Relaxed crystal structures

NaAg3Ru4O12 (R-3m), relaxed in r2SCAN:
{"group": "R-3m", "cell": {"a": 7.115, "c": 17.617}, "sites": [["Na", "3b", 0, 0, 0.5], ["Ag", "9e", 0.5, 0, 0], ["Ru", "3a", 0, 0, 0], ["Ru", "9d", 0.5, 0, 0.5], ["O", "18h", 0.867, 0.133, 0.0586], ["O", "18h", 0.1311, 0.8689, 0.1888]]}

SrAg3Ru4O12 (C2/m), relaxed in r2SCAN:
{"group": "C2/m", "cell": {"a": 5.248, "b": 9.073, "c": 11.602, "beta": 98.67}, "sites": [["Sr", "2a", 0, 0, 0], ["Ag", "2d", 0, 0.5, 0.5], ["Ag", "4h", 0, 0.1695, 0.5], ["Ru", "8j", 0.0754, 0.3333, 0.2247], ["O", "4i", 0.6623, 0, 0.1343], ["O", "8j", 0.2367, 0.1911, 0.1346], ["O", "4i", 0.4854, 0, 0.3196], ["O", "8j", 0.9182, 0.1875, 0.3187]]}

Ag3PbRu4O12 (R3m), relaxed in r2SCAN:
{"group": "R3m", "cell": {"a": 7.166, "c": 17.535}, "sites": [["Pb", "3a", 0, 0, 0.4903], ["Ag", "9b", 0.1398, 0.8602, 0.3367], ["Ru", "3a", 0, 0, 0], ["Ru", "9b", 0.5002, 0.4998, 0.4994], ["O", "9b", 0.8698, 0.1302, 0.0602], ["O", "9b", 0.1324, 0.8676, 0.9409], ["O", "9b", 0.1343, 0.8657, 0.1909], ["O", "9b", 0.8671, 0.1329, 0.8102]]}

Ag3HgRu4O12 (R3m), relaxed in r2SCAN:
{"group": "R3m", "cell": {"a": 7.18, "c": 17.431}, "sites": [["Hg", "3a", 0, 0, 0.4813], ["Ag", "9b", 0.1374, 0.8626, 0.3395], ["Ru", "3a", 0, 0, 0.0002], ["Ru", "9b", 0.5006, 0.4994, 0.5], ["O", "9b", 0.8739, 0.1261, 0.0623], ["O", "9b", 0.1284, 0.8716, 0.9392], ["O", "9b", 0.1326, 0.8674, 0.1949], ["O", "9b", 0.87, 0.13, 0.8052]]}

Ag3HgRu4O12 (P1), relaxed in r2SCAN:
{"group": "P1", "cell": {"a": 9.205, "b": 9.208, "c": 9.251, "alpha": 89.51, "beta": 89.97, "gamma": 89.91}, "sites": [["Ag", "1a", 0, 0, 0], ["Ag", "1a", 0.0001, 0.9989, 0.6232], ["Ag", "1a", 0.0126, 0.3559, 0.641], ["Ag", "1a", 0.0133, 0.3577, 0.9846], ["Ag", "1a", 0.3619, 0.3607, 0.9855], ["Ag", "1a", 0.3648, 0.3622, 0.6343], ["Ag", "1a", 0.3817, 0.992, 0.006], ["Ag", "1a", 0.3859, 0.9866, 0.6105], ["Ag", "1a", 0.6809, 0.8411, 0.4416], ["Hg", "1a", 0.1969, 0.1587, 0.8093], ["Hg", "1a", 0.5427, 0.6006, 0.3157], ["Hg", "1a", 0.8291, 0.6021, 0.3138], ["Ru", "1a", 0.0238, 0.6847, 0.8093], ["Ru", "1a", 0.1855, 0.6819, 0.478], ["Ru", "1a", 0.1859, 0.024, 0.3105], ["Ru", "1a", 0.1861, 0.6829, 0.1429], ["Ru", "1a", 0.1872, 0.3491, 0.3119], ["Ru", "1a", 0.3479, 0.6853, 0.8121], ["Ru", "1a", 0.5232, 0.1898, 0.31], ["Ru", "1a", 0.6858, 0.5231, 0.8076], ["Ru", "1a", 0.6868, 0.1885, 0.9731], ["Ru", "1a", 0.6866, 0.1901, 0.6495], ["Ru", "1a", 0.6884, 0.8478, 0.8176], ["Ru", "1a", 0.85, 0.1885, 0.3123], ["O", "1a", 0.0241, 0.6834, 0.0224], ["O", "1a", 0.0247, 0.6859, 0.6001], ["O", "1a", 0.0527, 0.6786, 0.3103], ["O", "1a", 0.1847, 0.4683, 0.4833], ["O", "1a", 0.1856, 0.4693, 0.1388], ["O", "1a", 0.1862, 0.5508, 0.8105], ["O", "1a", 0.1856, 0.8173, 0.8106], ["O", "1a", 0.1869, 0.1867, 0.4431], ["O", "1a", 0.1871, 0.8976, 0.1458], ["O", "1a", 0.1866, 0.8976, 0.4779], ["O", "1a", 0.1881, 0.1892, 0.1792], ["O", "1a", 0.3189, 0.6772, 0.3112], ["O", "1a", 0.3472, 0.6839, 0.0217], ["O", "1a", 0.3491, 0.6856, 0.5988], ["O", "1a", 0.3984, 0.0254, 0.3136], ["O", "1a", 0.4008, 0.3582, 0.3107], ["O", "1a", 0.4718, 0.5165, 0.8087], ["O", "1a", 0.4717, 0.8538, 0.8108], ["O", "1a", 0.5182, 0.1881, 0.0969], ["O", "1a", 0.5178, 0.1881, 0.5249], ["O", "1a", 0.5536, 0.189, 0.8105], ["O", "1a", 0.6846, 0.98, 0.9697], ["O", "1a", 0.6865, 0.0563, 0.3141], ["O", "1a", 0.6861, 0.6833, 0.9388], ["O", "1a", 0.687, 0.3167, 0.3095], ["O", "1a", 0.6867, 0.3975, 0.9702], ["O", "1a", 0.6871, 0.9757, 0.647], ["O", "1a", 0.6876, 0.3994, 0.6484], ["O", "1a", 0.6882, 0.6904, 0.6805], ["O", "1a", 0.8207, 0.1874, 0.8108], ["O", "1a", 0.8549, 0.188, 0.097], ["O", "1a", 0.856, 0.1878, 0.5251], ["O", "1a", 0.9016, 0.5162, 0.8118], ["O", "1a", 0.9021, 0.8547, 0.8139], ["O", "1a", 0.9727, 0.3571, 0.309], ["O", "1a", 0.9772, 0.0294, 0.3118]]}

Ag3HgRu4O12 (R3), relaxed in r2SCAN:
{"group": "R3", "cell": {"a": 5.251, "c": 32.225}, "sites": [["Hg", "3a", 0, 0, 0.0687], ["Ag", "3a", 0, 0, 0.9321], ["Ag", "3a", 0, 0, 0.4326], ["Ag", "3a", 0, 0, 0.5701], ["Ru", "3a", 0, 0, 0.3318], ["Ru", "3a", 0, 0, 0.6688], ["Ru", "3a", 0, 0, 0.8327], ["Ru", "3a", 0, 0, 0.1707], ["O", "9b", 0.3815, -0.0057, 0.0345], ["O", "9b", 0.6246, 0.0053, 0.9679], ["O", "9b", 0.3858, 0.0084, 0.4683], ["O", "9b", 0.6143, -0.0078, 0.5346]]}

Na3HgRu4O12 (R3), relaxed in r2SCAN:
{"group": "R3", "cell": {"a": 5.272, "c": 31.004}, "sites": [["Hg", "3a", 0, 0, 0.0654], ["Na", "3a", 0, 0, 0.9293], ["Na", "3a", 0, 0, 0.4312], ["Na", "3a", 0, 0, 0.5687], ["Ru", "3a", 0, 0, 0.3299], ["Ru", "3a", 0, 0, 0.6674], ["Ru", "3a", 0, 0, 0.8315], ["Ru", "3a", 0, 0, 0.1696], ["O", "9b", 0.3864, -0.0075, 0.0349], ["O", "9b", 0.6275, 0.0069, 0.966], ["O", "9b", 0.622, 0.0098, 0.4662], ["O", "9b", 0.3812, -0.0094, 0.5347]]}

Ag3HgRu4O12 (C2/m), relaxed in r2SCAN:
{"group": "C2/m", "cell": {"a": 5.233, "b": 9.048, "c": 11.188, "beta": 98.88}, "sites": [["Hg", "2a", 0, 0, 0], ["Ag", "2d", 0, 0.5, 0.5], ["Ag", "4h", 0, 0.1687, 0.5], ["Ru", "8j", 0.0707, 0.3333, 0.2136], ["O", "4i", 0.6654, 0, 0.122], ["O", "8j", 0.2277, 0.1872, 0.1221], ["O", "4i", 0.484, 0, 0.3131], ["O", "8j", 0.9133, 0.189, 0.3124]]}

K3HgRu4O12 (R3), relaxed in r2SCAN:
{"group": "R3", "cell": {"a": 5.337, "c": 35.028}, "sites": [["Hg", "3a", 0, 0, 0.0595], ["K", "3a", 0, 0, 0.9273], ["K", "3a", 0, 0, 0.4294], ["K", "3a", 0, 0, 0.5689], ["Ru", "3a", 0, 0, 0.3322], ["Ru", "3a", 0, 0, 0.6679], ["Ru", "3a", 0, 0, 0.8303], ["Ru", "3a", 0, 0, 0.1656], ["O", "9b", 0.3862, -0.0029, 0.0314], ["O", "9b", 0.6134, 0.0032, 0.971], ["O", "9b", 0.6044, 0.005, 0.4679], ["O", "9b", 0.3919, -0.0041, 0.5287]]}

Na3AuRu4O12 (R3), relaxed in r2SCAN:
{"group": "R3", "cell": {"a": 5.256, "c": 30.936}, "sites": [["Au", "3a", 0, 0, 0.0664], ["Na", "3a", 0, 0, 0.9298], ["Na", "3a", 0, 0, 0.4303], ["Na", "3a", 0, 0, 0.5689], ["Ru", "3a", 0, 0, 0.3305], ["Ru", "3a", 0, 0, 0.6679], ["Ru", "3a", 0, 0, 0.8311], ["Ru", "3a", 0, 0, 0.1695], ["O", "9b", 0.3788, -0.0078, 0.0345], ["O", "9b", 0.6222, 0.0076, 0.9657], ["O", "9b", 0.6234, 0.0083, 0.4662], ["O", "9b", 0.3814, -0.0073, 0.5347]]}

SrHg3Ru4O12 (C2/m), relaxed in r2SCAN:
{"group": "C2/m", "cell": {"a": 5.203, "b": 9.019, "c": 12.445, "beta": 97.74}, "sites": [["Sr", "2a", 0, 0, 0], ["Hg", "2d", 0, 0.5, 0.5], ["Hg", "4h", 0, 0.1619, 0.5], ["Ru", "8j", 0.0683, 0.3334, 0.2131], ["O", "4i", 0.658, 0, 0.1265], ["O", "8j", 0.2317, 0.1912, 0.1265], ["O", "4i", 0.4745, 0, 0.2971], ["O", "8j", 0.9059, 0.19, 0.2974]]}

Na3HgRu4O12 (R3), relaxed in HSE06:
{"group": "R3", "cell": {"a": 5.257, "c": 31.115}, "sites": [["Hg", "3a", 0, 0, 0.0612], ["Na", "3a", 0, 0, 0.9308], ["Na", "3a", 0, 0, 0.4305], ["Na", "3a", 0, 0, 0.5706], ["Ru", "3a", 0, 0, 0.3301], ["Ru", "3a", 0, 0, 0.6677], ["Ru", "3a", 0, 0, 0.8307], ["Ru", "3a", 0, 0, 0.1686], ["O", "9b", 0.3819, -0.0129, 0.0354], ["O", "9b", 0.6185, 0.0006, 0.966], ["O", "9b", 0.6186, 0.0085, 0.4658], ["O", "9b", 0.3797, -0.0078, 0.533]]}
